Relaxed structures from a DFT study of these cases:
- interstitial F in Ni2Si (Pnma)
- F on Si's site in Ni2Si (Pnma)
- off-center F on Ni's site in Ni2Si (Pnma)

They can include metastable forms and reference structures, such as a clean host or a free molecule. Learned potentials proposed many of the starting structures, and made any amorphous part.

A periodic cell (FNi128Si64), relaxed in r2SCAN:
193
Lattice="0 0 -14.0234 -9.8574 -7.398 -7.0117 -9.8574 7.398 7.0117" pbc="T T T"
Ni -10.669 -6.473 -17.919
Ni -9.004 -4.621 -17.124
Si -11.265 -4.618 -16.709
Si -6.351 -4.615 -16.729
Ni -12.521 -2.772 -16.088
Ni -7.609 -2.77 -16.092
Ni -10.052 -6.466 -15.468
Ni -14.986 -2.79 -15.485
Ni -10.066 -2.77 -15.468
Ni -5.161 -2.826 -15.483
Si -8.823 -4.618 -14.833
Si -13.755 -0.929 -14.82
Si -8.828 -0.925 -14.831
Si -4.077 -0.946 -14.827
Ni -1.9 -0.881 -14.457
Ni -11.478 -4.616 -14.445
Ni -6.557 -4.632 -14.441
Ni -16.249 -0.918 -14.404
Ni -11.484 -0.925 -14.439
Ni -6.549 -0.933 -14.44
F -19.411 -0.142 -14.087
Ni -13.159 -2.782 -13.608
Ni -8.237 -2.772 -13.612
Si -10.886 -6.472 -13.26
Si -15.807 -2.796 -13.204
Si -10.889 -2.77 -13.219
Si -5.967 -2.788 -13.22
Si -1.395 0.989 -13.044
Ni -9.654 -4.618 -12.584
Ni -9.644 -0.926 -12.579
Ni -14.532 -0.967 -12.53
Ni -4.743 -0.948 -12.535
Ni -12.124 -4.611 -11.98
Ni -7.19 -4.623 -11.971
Ni -12.094 -0.921 -11.954
Ni -7.193 -0.923 -11.965
Ni -17.002 -0.941 -11.945
Ni -2.268 -0.934 -11.942
Si -13.342 -2.769 -11.315
Si -8.423 -2.766 -11.328
Si -18.248 0.918 -11.308
Si -13.342 0.923 -11.307
Si -8.441 0.921 -11.322
Si -3.501 0.929 -11.311
Ni -10.74 -6.473 -11.011
Ni -15.618 -2.786 -10.922
Ni -10.699 -2.772 -10.931
Ni -5.78 -2.777 -10.938
Ni -15.623 0.933 -10.932
Ni -10.708 0.92 -10.927
Ni -5.769 0.911 -10.945
Ni -8.992 -4.594 -10.115
Ni -13.936 -0.923 -10.079
Ni -9.018 -0.928 -10.095
Ni -4.087 -0.926 -10.087
Ni -13.929 2.768 -10.087
Ni -9.061 2.757 -10.105
Ni -4.065 2.774 -10.087
Si -11.313 -4.618 -9.744
Si -6.366 -4.62 -9.727
Si -16.214 -0.921 -9.706
Si -11.285 -0.932 -9.7
Si -6.362 -0.925 -9.723
Si -1.391 -0.943 -9.727
Si -6.312 2.739 -9.723
Si -11.313 2.781 -9.707
Ni -7.599 4.534 -9.161
Ni -12.532 -2.779 -9.062
Ni -7.598 -2.766 -9.062
Ni -12.525 0.918 -9.053
Ni -7.609 0.926 -9.08
Ni -2.656 0.913 -9.075
Ni -17.439 0.951 -9.052
Ni -12.55 4.63 -9.053
Ni -10.156 -6.284 -8.683
Ni -15 -2.747 -8.451
Ni -5.125 -2.744 -8.47
Ni -10.07 0.919 -8.458
Ni -5.135 0.923 -8.46
Ni -10.075 4.683 -8.451
Ni -10.065 -2.823 -8.445
Ni -14.987 0.917 -8.445
Si -8.745 -4.679 -7.812
Si -13.733 -0.923 -7.799
Si -8.844 -0.943 -7.811
Si -3.881 -0.918 -7.815
Si -13.742 2.758 -7.803
Si -8.848 2.792 -7.82
Si -3.89 2.77 -7.814
Ni -11.547 -4.646 -7.422
Ni -6.45 -4.581 -7.438
Ni -16.412 -0.921 -7.425
Ni -11.457 -0.944 -7.419
Ni -6.571 -0.918 -7.444
Ni -1.612 -0.931 -7.446
Ni -11.466 2.79 -7.426
Ni -6.562 2.769 -7.444
Ni -13.159 -2.772 -6.583
Ni -8.245 -2.802 -6.595
Ni -18.095 0.935 -6.588
Ni -13.149 0.918 -6.579
Ni -8.259 0.928 -6.606
Ni -3.299 0.927 -6.601
Ni -13.214 4.606 -6.581
Ni -8.214 4.633 -6.6
Si -15.824 -2.767 -6.209
Si -10.868 -2.813 -6.208
Si -5.965 -2.744 -6.206
Si -15.825 0.922 -6.214
Si -10.876 0.927 -6.214
Si -5.985 0.925 -6.224
Si -10.916 4.672 -6.235
Ni -9.649 -4.74 -5.619
Ni -14.578 -0.925 -5.561
Ni -9.648 -0.935 -5.566
Ni -4.723 -0.906 -5.582
Ni -14.586 2.758 -5.557
Ni -9.653 2.794 -5.571
Ni -4.722 2.758 -5.579
Ni -9.667 6.328 -5.241
Ni -7.189 -0.927 -4.967
Ni -2.268 -0.926 -4.971
Ni -12.122 2.757 -4.966
Ni -7.19 2.78 -4.965
Ni -12.122 -4.566 -4.894
Ni -7.153 -4.573 -4.934
Ni -17.056 -0.928 -4.949
Ni -12.108 -0.926 -4.95
Si -8.434 -2.776 -4.32
Si -13.383 -2.749 -4.301
Si -18.309 0.938 -4.317
Si -13.355 0.924 -4.299
Si -8.43 0.925 -4.323
Si -3.509 0.928 -4.322
Si -13.359 4.61 -4.295
Si -8.419 4.62 -4.28
Ni -15.634 -2.781 -3.936
Ni -10.683 -2.769 -3.926
Ni -5.752 -2.753 -3.924
Ni -15.632 0.92 -3.943
Ni -10.698 0.923 -3.93
Ni -5.788 0.926 -3.946
Ni -10.736 4.565 -3.906
Ni -13.931 -0.918 -3.08
Ni -9.015 -0.924 -3.095
Ni -4.1 -0.925 -3.098
Ni -13.943 2.773 -3.083
Ni -9.015 2.767 -3.092
Ni -4.104 2.786 -3.104
Ni -8.952 6.478 -2.991
Si -16.194 -0.94 -2.712
Si -11.284 -0.924 -2.702
Si -6.378 -0.921 -2.712
Si -1.458 -0.899 -2.691
Si -11.295 2.755 -2.692
Si -6.379 2.768 -2.707
Ni -17.466 0.905 -2.096
Ni -12.523 0.922 -2.057
Ni -7.626 0.92 -2.067
Ni -2.747 0.938 -2.076
Ni -12.524 4.624 -2.055
Ni -7.59 4.606 -2.043
Ni -14.972 0.941 -1.502
Ni -5.196 0.948 -1.494
Ni -10.072 0.921 -1.444
Ni -10.059 4.617 -1.443
Si -13.755 2.791 -0.799
Si -8.827 2.767 -0.808
Si -3.95 2.803 -0.821
Si -8.826 6.473 -0.757
Ni -11.481 2.771 -0.413
Ni -6.553 2.782 -0.412
Ni -13.162 0.929 0.415
Ni -8.237 0.922 0.416
Ni -3.517 0.935 0.387
Ni -13.154 4.64 0.418
Ni -8.232 4.613 0.417
Ni -17.694 1.005 0.499
Si -10.881 0.921 0.808
Si -5.971 0.927 0.802
Si -15.556 0.953 0.796
Si -10.892 4.62 0.803
Ni -9.651 2.773 1.437
Ni -9.661 6.467 1.433
Ni -14.537 2.844 1.478
Ni -4.739 2.797 1.474
Ni -12.101 2.763 2.062
Ni -7.198 2.766 2.075
Si -13.33 4.627 2.714
Si -8.472 4.608 2.674
Ni -10.737 4.631 3.094
Ni -9.065 6.478 3.868
Si -8.472 6.353 5.963

A periodic cell (FNi128Si64), relaxed in r2SCAN:
193
Lattice="0 0 -14.0234 -9.8574 -7.398 -7.0117 -9.8574 7.398 7.0117" pbc="T T T"
Ni -10.715 -6.48 -17.938
Ni -9.018 -4.632 -17.096
Si -11.296 -4.602 -16.765
Si -6.406 -4.646 -16.73
Ni -7.616 -2.781 -16.065
Ni -12.55 -2.713 -16.114
Ni -10.039 -6.516 -15.512
Ni -10.058 -2.758 -15.466
Ni -5.143 -2.786 -15.485
Ni -15.009 -2.746 -15.485
Si -8.804 -4.634 -14.821
Si -13.757 -0.911 -14.833
Si -8.818 -0.918 -14.827
Si -3.894 -0.94 -14.82
Ni -6.534 -4.623 -14.45
Ni -11.598 -4.448 -14.535
Ni -16.417 -0.927 -14.444
Ni -11.483 -0.914 -14.439
Ni -6.545 -0.933 -14.448
Ni -1.636 -0.94 -14.43
Ni -8.227 -2.766 -13.605
Ni -13.2 -2.744 -13.598
Si -10.97 -6.244 -13.541
Si -15.815 -2.768 -13.232
Si -5.949 -2.773 -13.232
Si -10.903 -2.749 -13.199
Ni -9.642 -4.61 -12.594
Ni -14.581 -0.914 -12.572
Ni -9.643 -0.912 -12.581
Ni -4.706 -0.947 -12.565
Ni -12.092 -4.668 -11.989
Ni -7.174 -4.583 -11.998
Ni -17.047 -0.938 -11.962
Ni -12.108 -0.915 -11.962
Ni -7.173 -0.914 -11.96
Ni -2.253 -0.94 -11.964
Si -13.316 -2.784 -11.31
Si -8.427 -2.746 -11.328
Si -18.297 0.909 -11.302
Si -13.367 0.919 -11.319
Si -8.441 0.917 -11.337
Si -3.457 0.924 -11.297
Ni -15.597 -2.776 -10.963
Ni -10.709 -2.774 -10.927
Ni -5.77 -2.767 -10.943
Ni -15.644 0.909 -10.94
Ni -10.701 0.936 -10.936
Ni -5.73 0.908 -10.934
Ni -10.606 -6.283 -10.71
Ni -8.963 -4.555 -10.074
Ni -13.929 -0.925 -10.102
Ni -9.03 -0.916 -10.097
Ni -4.05 -0.925 -10.081
Ni -13.993 2.732 -10.07
Ni -8.997 2.757 -10.116
Ni -4.075 2.786 -10.084
Si -6.4 -4.604 -9.719
Si -16.2 -0.939 -9.723
Si -11.291 -0.914 -9.711
Si -6.337 -0.921 -9.716
Si -1.455 -0.938 -9.721
Si -11.265 2.785 -9.707
Si -6.353 2.762 -9.721
Si -11.304 -4.559 -9.635
Ni -7.607 -2.733 -9.057
Ni -17.455 0.893 -9.071
Ni -12.527 0.934 -9.073
Ni -7.604 0.92 -9.085
Ni -12.532 4.625 -9.112
Ni -7.604 4.604 -9.06
Ni -12.535 -2.745 -9.05
Ni -2.665 0.958 -9.033
Ni -14.979 -2.783 -8.504
Ni -5.161 -2.788 -8.48
Ni -14.994 0.922 -8.458
Ni -10.07 0.926 -8.457
Ni -5.148 0.934 -8.466
Ni -10.061 -6.481 -8.354
Ni -10.077 -2.766 -8.437
Ni -10.065 4.622 -8.442
Si -8.834 -4.617 -7.784
Si -13.759 -0.92 -7.814
Si -8.829 -0.918 -7.809
Si -3.99 -0.923 -7.788
Si -13.75 2.774 -7.811
Si -8.824 2.772 -7.825
Si -3.989 2.801 -7.794
Si -8.82 6.467 -7.824
Ni -1.764 -0.956 -7.494
Ni -11.499 -4.617 -7.387
Ni -6.558 -4.627 -7.428
Ni -16.34 -0.939 -7.43
Ni -11.486 -0.918 -7.422
Ni -6.554 -0.92 -7.434
Ni -11.48 2.777 -7.43
Ni -6.549 2.783 -7.434
Ni -13.178 -2.775 -6.593
Ni -8.246 -2.771 -6.583
Ni -18.092 0.904 -6.59
Ni -13.152 0.93 -6.595
Ni -8.242 0.932 -6.601
Ni -3.366 0.938 -6.577
Ni -13.16 4.615 -6.599
Ni -8.232 4.622 -6.596
Si -10.917 -6.48 -6.179
Si -15.653 -2.793 -6.228
Si -10.894 -2.765 -6.195
Si -5.969 -2.779 -6.217
Si -15.822 0.93 -6.206
Si -10.889 0.929 -6.207
Si -5.973 0.938 -6.214
Si -10.895 4.618 -6.192
Ni -14.546 -0.894 -5.556
Ni -9.658 -0.916 -5.563
Ni -14.568 2.773 -5.573
Ni -9.649 2.776 -5.572
Ni -9.654 6.465 -5.568
Ni -9.662 -4.625 -5.545
Ni -4.776 -0.912 -5.541
Ni -4.727 2.789 -5.54
F -0.822 -0.002 -5.315
Ni -7.214 -4.648 -4.963
Ni -16.985 -0.89 -4.964
Ni -7.216 -0.912 -4.972
Ni -7.189 2.78 -4.953
Ni -12.11 -4.605 -4.938
Ni -12.109 -0.921 -4.936
Ni -12.11 2.775 -4.946
Ni -2.437 -1.191 -4.814
Si -13.375 -2.761 -4.31
Si -8.423 -2.779 -4.3
Si -13.358 0.931 -4.311
Si -8.433 0.935 -4.317
Si -3.5 0.883 -4.282
Si -18.189 0.976 -4.269
Si -13.354 4.615 -4.303
Si -8.45 4.616 -4.332
Ni -15.655 -2.782 -3.929
Ni -10.685 -2.754 -3.921
Ni -5.887 -2.787 -3.919
Ni -10.701 0.932 -3.922
Ni -5.783 0.926 -3.937
Ni -15.639 0.954 -3.915
Ni -10.709 4.612 -3.899
Ni -13.982 -0.907 -3.089
Ni -9 -0.916 -3.089
Ni -13.972 2.767 -3.091
Ni -9.032 2.775 -3.094
Ni -4.049 2.764 -3.087
Ni -9.037 6.448 -3.101
Ni -4.178 -0.941 -3.046
Si -16.253 -0.916 -2.71
Si -11.267 -0.909 -2.695
Si -6.423 -0.919 -2.716
Si -1.35 -0.929 -2.669
Si -11.287 2.769 -2.688
Si -6.327 2.771 -2.726
Ni -12.543 0.921 -2.063
Ni -7.604 0.945 -2.069
Ni -2.667 0.896 -2.053
Ni -12.547 4.585 -2.054
Ni -7.59 4.609 -2.125
Ni -17.472 0.939 -2.018
Ni -5.131 0.9 -1.469
Ni -15.013 0.918 -1.445
Ni -10.068 0.928 -1.437
Ni -10.056 4.617 -1.358
Si -8.726 6.434 -0.851
Si -13.791 2.754 -0.81
Si -8.758 2.752 -0.837
Si -3.905 2.758 -0.802
Ni -11.529 2.746 -0.423
Ni -6.451 2.728 -0.44
Ni -7.97 4.483 0.349
Ni -18.099 0.917 0.448
Ni -13.171 0.922 0.424
Ni -8.206 0.92 0.413
Ni -3.319 0.909 0.423
Ni -13.285 4.601 0.413
Si -15.838 0.912 0.8
Si -10.891 0.937 0.81
Si -5.926 0.895 0.803
Si -11.069 4.569 0.824
Ni -9.401 5.98 1.267
Ni -9.623 2.806 1.386
Ni -14.609 2.746 1.464
Ni -4.685 2.738 1.476
Ni -7.14 2.705 2.049
Ni -12.125 2.779 2.092
Si -13.53 4.538 2.732
Si -8.314 4.572 2.692
Ni -10.605 4.602 3.092
Ni -8.943 6.468 3.885

A periodic cell (FNi128Si63), relaxed in r2SCAN:
192
Lattice="0 0 -14.0234 -9.8574 -7.398 -7.0117 -9.8574 7.398 7.0117" pbc="T T T"
Ni -10.698 -6.476 -17.948
Ni -9.017 -4.624 -17.113
Si -11.288 -4.626 -16.725
Si -6.372 -4.622 -16.734
Ni -12.53 -2.773 -16.078
Ni -7.612 -2.775 -16.085
Ni -10.059 -6.461 -15.472
Ni -14.995 -2.774 -15.463
Ni -10.072 -2.771 -15.465
Ni -5.154 -2.773 -15.463
Si -8.819 -4.618 -14.831
Si -13.746 -0.921 -14.825
Si -8.828 -0.921 -14.826
Si -3.899 -0.923 -14.819
Ni -11.483 -4.622 -14.441
Ni -6.547 -4.622 -14.446
Ni -16.411 -0.927 -14.445
Ni -11.474 -0.913 -14.436
Ni -6.556 -0.921 -14.444
Ni -1.623 -0.925 -14.449
Ni -13.161 -2.773 -13.601
Ni -8.238 -2.77 -13.603
Si -10.908 -6.477 -13.225
Si -15.822 -2.774 -13.22
Si -10.888 -2.771 -13.22
Si -5.965 -2.771 -13.221
Ni -9.645 -4.628 -12.589
Ni -14.574 -0.924 -12.58
Ni -9.648 -0.911 -12.581
Ni -4.724 -0.919 -12.576
Ni -12.111 -4.623 -11.959
Ni -7.182 -4.627 -11.963
Ni -17.042 -0.932 -11.967
Ni -12.111 -0.924 -11.959
Ni -7.186 -0.917 -11.962
Ni -2.258 -0.923 -11.967
Si -13.354 -2.774 -11.319
Si -8.426 -2.773 -11.322
Si -18.282 0.927 -11.327
Si -13.375 0.913 -11.305
Si -8.434 0.943 -11.332
Si -3.494 0.924 -11.316
Ni -10.686 -6.466 -10.934
Ni -15.624 -2.775 -10.939
Ni -10.697 -2.774 -10.937
Ni -5.773 -2.774 -10.944
Ni -15.642 0.92 -10.938
Ni -10.696 0.919 -10.933
Ni -5.767 0.928 -10.938
Ni -9.012 -4.631 -10.106
Ni -13.953 -0.934 -10.093
Ni -9.013 -0.917 -10.102
Ni -4.088 -0.922 -10.095
Ni -13.964 2.774 -10.079
Ni -9.023 2.775 -10.08
Ni -4.081 2.774 -10.096
Si -11.286 -4.626 -9.713
Si -6.36 -4.626 -9.718
Si -16.223 -0.928 -9.713
Si -11.285 -0.925 -9.711
Si -6.36 -0.924 -9.718
Si -1.429 -0.93 -9.721
Si -11.302 2.768 -9.715
Si -6.353 2.775 -9.71
Ni -12.533 -2.776 -9.071
Ni -7.607 -2.776 -9.081
Ni -17.46 0.925 -9.078
Ni -12.536 0.92 -9.07
Ni -7.601 0.927 -9.075
Ni -2.672 0.926 -9.072
Ni -7.602 4.622 -9.082
Ni -12.549 4.624 -9.047
Ni -10.067 -6.471 -8.455
Ni -10.065 -2.773 -8.454
Ni -5.137 -2.778 -8.486
Ni -14.999 0.92 -8.458
Ni -5.134 0.913 -8.456
Ni -10.072 4.623 -8.466
Ni -15.004 -2.78 -8.448
Ni -10.067 0.919 -8.449
Si -8.818 -4.62 -7.819
Si -13.755 -0.927 -7.812
Si -8.815 -0.929 -7.815
Si -3.868 -0.937 -7.804
Si -13.756 2.776 -7.806
Si -8.826 2.774 -7.805
Si -3.897 2.772 -7.812
Si -8.826 6.469 -7.814
Ni -1.595 -0.924 -7.467
Ni -11.478 -4.622 -7.432
Ni -6.548 -4.625 -7.436
Ni -16.411 -0.921 -7.43
Ni -11.483 -0.927 -7.43
Ni -6.544 -0.932 -7.434
Ni -11.48 2.772 -7.43
Ni -6.549 2.772 -7.43
Ni -13.166 -2.776 -6.59
Ni -8.203 -2.775 -6.593
Ni -18.053 0.943 -6.613
Ni -13.164 0.925 -6.591
Ni -8.232 0.922 -6.591
Ni -3.313 0.925 -6.588
Ni -13.167 4.626 -6.583
Ni -8.237 4.623 -6.589
Si -10.888 -6.474 -6.211
Si -15.808 -2.777 -6.208
Si -10.893 -2.774 -6.209
Si -5.907 -2.782 -6.225
Si -15.802 0.922 -6.208
Si -10.89 0.924 -6.205
Si -5.961 0.923 -6.212
Si -10.889 4.623 -6.223
Ni -9.643 -4.618 -5.575
Ni -14.563 -0.927 -5.56
Ni -9.643 -0.931 -5.574
Ni -14.576 2.777 -5.563
Ni -9.647 2.772 -5.562
Ni -4.718 2.774 -5.564
Ni -9.649 6.473 -5.569
Ni -4.728 -0.91 -5.547
Ni -12.107 -4.627 -4.953
Ni -7.184 -4.62 -4.957
Ni -12.104 -0.921 -4.95
Ni -7.184 -0.929 -4.956
Ni -7.185 2.779 -4.953
Ni -17.007 -0.946 -4.932
Ni -2.305 -0.826 -4.911
Ni -12.113 2.771 -4.947
Si -13.337 -2.775 -4.304
Si -8.43 -2.774 -4.314
Si -18.283 0.907 -4.327
Si -13.352 0.925 -4.306
Si -8.424 0.924 -4.307
Si -3.524 0.939 -4.29
Si -13.355 4.624 -4.302
Si -8.434 4.621 -4.297
Ni -15.601 -2.78 -3.922
Ni -10.701 -2.774 -3.923
Ni -5.765 -2.776 -3.931
Ni -15.624 0.922 -3.924
Ni -10.697 0.932 -3.92
Ni -5.787 0.927 -3.923
Ni -10.71 4.62 -3.949
Ni -13.94 -0.928 -3.084
Ni -9.016 -0.924 -3.088
Ni -4.115 -0.93 -3.066
Ni -13.948 2.77 -3.084
Ni -8.998 2.767 -3.073
Ni -4.097 2.782 -3.079
Ni -9.005 6.482 -3.091
Si -16.208 -0.93 -2.699
Si -11.287 -0.922 -2.7
Si -6.376 -0.926 -2.709
Si -1.436 -0.931 -2.712
Si -11.279 2.784 -2.684
Si -6.371 2.777 -2.7
Ni -17.461 0.917 -2.069
Ni -12.531 0.923 -2.066
Ni -7.606 0.921 -2.054
Ni -2.678 0.922 -2.058
Ni -12.539 4.624 -2.05
Ni -7.6 4.629 -2.054
Ni -10.048 4.64 -1.557
Ni -10.065 0.924 -1.453
Ni -14.991 0.932 -1.44
Ni -5.146 0.935 -1.438
Si -13.715 2.773 -0.801
Si -3.891 2.773 -0.8
Si -8.848 6.453 -0.786
Si -8.913 2.821 -0.745
Ni -11.451 2.797 -0.413
Ni -6.589 2.773 -0.423
Ni -18.095 0.925 0.414
Ni -13.155 0.922 0.426
Ni -8.229 0.929 0.407
Ni -3.304 0.925 0.422
Ni -13.271 4.602 0.429
Ni -8.19 4.633 0.435
Si -15.829 0.919 0.799
Si -5.968 0.933 0.802
Si -10.888 0.957 0.799
F -10.967 4.939 0.988
Ni -4.713 2.77 1.446
Ni -14.586 2.734 1.468
Ni -9.623 2.743 1.5
Ni -9.573 6.572 1.464
Ni -12.14 2.707 2.076
Ni -7.166 2.789 2.073
Si -13.331 4.617 2.714
Si -8.484 4.62 2.694
Ni -10.773 4.587 3.097
Ni -9.028 6.461 3.929

A periodic cell (FNi127Si64), relaxed in r2SCAN:
192
Lattice="0 0 -14.0234 -9.8574 -7.398 -7.0117 -9.8574 7.398 7.0117" pbc="T T T"
Ni -10.69 -6.476 -17.956
Ni -9.014 -4.625 -17.111
Si -11.283 -4.629 -16.729
Si -6.359 -4.622 -16.725
Ni -12.517 -2.784 -16.083
Ni -7.607 -2.776 -16.088
Ni -10.069 -6.473 -15.47
Ni -14.959 -2.779 -15.491
Ni -10.063 -2.777 -15.472
Ni -5.153 -2.762 -15.478
Si -8.82 -4.624 -14.827
Si -13.753 -0.92 -14.821
Si -8.824 -0.928 -14.828
Si -3.871 -0.926 -14.837
Ni -11.473 -4.625 -14.444
Ni -6.545 -4.624 -14.441
Ni -1.612 -0.959 -14.439
Ni -16.358 -0.91 -14.437
Ni -11.477 -0.928 -14.446
Ni -6.555 -0.921 -14.445
Ni -13.168 -2.777 -13.605
Ni -8.226 -2.775 -13.606
Si -10.885 -6.47 -13.217
Si -15.697 -2.775 -13.248
Si -10.888 -2.776 -13.223
Si -5.95 -2.772 -13.225
Ni -9.642 -4.621 -12.581
Ni -14.563 -0.901 -12.562
Ni -9.643 -0.93 -12.583
Ni -4.717 -0.92 -12.583
Ni -12.108 -4.622 -11.962
Ni -7.181 -4.615 -11.964
Ni -12.109 -0.944 -11.966
Ni -7.178 -0.937 -11.972
Ni -17.024 -0.891 -11.948
Ni -2.257 -0.903 -11.949
Si -13.363 -2.781 -11.318
Si -8.428 -2.775 -11.32
Si -18.287 0.927 -11.327
Si -13.336 0.915 -11.314
Si -8.407 0.901 -11.342
Si -3.529 0.932 -11.321
Ni -10.706 0.896 -10.953
Ni -10.703 -6.476 -10.934
Ni -15.643 -2.774 -10.948
Ni -10.695 -2.78 -10.936
Ni -5.767 -2.765 -10.934
Ni -15.612 0.935 -10.933
Ni -5.804 0.936 -10.932
Ni -9.007 2.689 -10.174
Ni -9.019 -4.626 -10.098
Ni -13.947 -0.937 -10.096
Ni -9.014 -0.921 -10.097
Ni -4.106 -0.917 -10.094
Ni -13.94 2.764 -10.107
Ni -4.116 2.774 -10.095
Si -11.388 2.724 -9.767
Si -11.287 -4.632 -9.711
Si -6.354 -4.609 -9.715
Si -16.218 -0.923 -9.715
Si -11.286 -0.935 -9.711
Si -6.381 -0.914 -9.713
Si -1.434 -0.912 -9.704
Si -6.413 2.801 -9.733
Ni -12.531 -2.784 -9.072
Ni -7.61 -2.773 -9.071
Ni -17.462 0.927 -9.075
Ni -2.683 0.931 -9.082
Ni -12.542 4.619 -9.088
Ni -7.505 4.749 -9.086
Ni -12.552 0.883 -9.048
Ni -7.626 0.941 -9.044
Ni -10.062 -6.509 -8.452
Ni -14.995 -2.782 -8.461
Ni -10.071 -2.777 -8.461
Ni -15.006 0.913 -8.459
Ni -5.151 0.934 -8.451
Ni -10.089 0.977 -8.457
F -9.632 4.07 -8.461
Ni -5.146 -2.763 -8.449
Si -8.835 -4.632 -7.815
Si -13.76 -0.94 -7.807
Si -8.854 -0.913 -7.814
Si -3.896 -0.917 -7.816
Si -13.799 2.772 -7.815
Si -3.885 2.769 -7.818
Si -8.788 6.466 -7.794
Si -8.847 2.762 -7.698
Ni -6.582 2.793 -7.452
Ni -11.468 -4.639 -7.428
Ni -6.557 -4.615 -7.433
Ni -16.409 -0.927 -7.431
Ni -11.476 -0.918 -7.428
Ni -6.573 -0.919 -7.433
Ni -1.621 -0.917 -7.427
Ni -11.576 2.757 -7.413
Ni -13.151 -2.781 -6.59
Ni -8.254 -2.772 -6.597
Ni -18.091 0.924 -6.594
Ni -13.204 0.905 -6.579
Ni -8.237 0.902 -6.564
Ni -3.298 0.923 -6.593
Ni -13.186 4.624 -6.606
Ni -8.058 4.65 -6.498
Si -10.887 -6.498 -6.213
Si -15.828 -2.775 -6.218
Si -10.882 -2.778 -6.213
Si -5.979 -2.767 -6.208
Si -15.813 0.922 -6.211
Si -10.911 0.943 -6.206
Si -5.973 0.928 -6.215
Si -10.969 4.616 -6.126
Ni -9.648 -4.634 -5.565
Ni -14.579 -0.939 -5.556
Ni -9.658 -0.917 -5.561
Ni -4.725 -0.92 -5.575
Ni -4.713 2.747 -5.567
Ni -14.577 2.779 -5.555
Ni -9.657 2.824 -5.564
Ni -9.636 6.417 -5.614
Ni -12.113 -0.927 -4.956
Ni -2.256 -0.925 -4.954
Ni -12.113 -4.635 -4.949
Ni -7.181 -4.616 -4.949
Ni -17.039 -0.917 -4.95
Ni -7.185 -0.935 -4.941
Ni -12.119 2.769 -4.929
Ni -7.176 2.758 -4.944
Si -13.34 -2.783 -4.303
Si -8.435 -2.775 -4.312
Si -18.282 0.934 -4.313
Si -13.349 0.926 -4.298
Si -8.428 0.925 -4.295
Si -3.486 0.921 -4.304
Si -13.348 4.634 -4.307
Si -8.423 4.631 -4.278
Ni -15.608 -2.765 -3.947
Ni -10.705 -2.778 -3.928
Ni -5.762 -2.777 -3.928
Ni -15.618 0.946 -3.933
Ni -10.699 0.926 -3.928
Ni -5.763 0.919 -3.928
Ni -10.708 4.635 -3.878
Ni -13.912 -0.925 -3.086
Ni -9.019 -0.928 -3.085
Ni -4.091 -0.924 -3.093
Ni -13.941 2.784 -3.077
Ni -9.015 2.774 -3.081
Ni -4.087 2.769 -3.087
Ni -9.02 6.483 -3.091
Si -16.167 -0.884 -2.72
Si -11.291 -0.925 -2.708
Si -6.358 -0.927 -2.704
Si -1.416 -0.946 -2.698
Si -11.288 2.775 -2.701
Si -6.361 2.772 -2.708
Ni -17.449 0.943 -2.065
Ni -12.525 0.929 -2.054
Ni -7.598 0.922 -2.061
Ni -2.668 0.914 -2.055
Ni -12.538 4.634 -2.049
Ni -7.602 4.627 -2.047
Ni -10.063 0.925 -1.451
Ni -14.987 0.938 -1.449
Ni -5.133 0.92 -1.445
Ni -10.063 4.629 -1.433
Si -13.751 2.787 -0.797
Si -8.818 2.779 -0.802
Si -3.888 2.771 -0.804
Si -8.824 6.476 -0.801
Ni -11.477 2.777 -0.431
Ni -6.546 2.771 -0.428
Ni -18.075 0.934 0.42
Ni -13.163 0.93 0.418
Ni -8.237 0.926 0.41
Ni -3.31 0.929 0.424
Ni -13.159 4.635 0.424
Ni -8.241 4.631 0.434
Si -15.811 0.94 0.808
Si -10.887 0.92 0.788
Si -5.96 0.927 0.801
Si -10.888 4.628 0.795
Ni -14.578 2.788 1.438
Ni -9.659 2.774 1.426
Ni -4.718 2.779 1.442
Ni -9.651 6.476 1.46
Ni -12.121 2.764 2.019
Ni -7.186 2.787 2.033
Si -13.349 4.622 2.702
Si -8.44 4.629 2.724
Ni -10.722 4.6 3.085
Ni -9.014 6.497 3.936
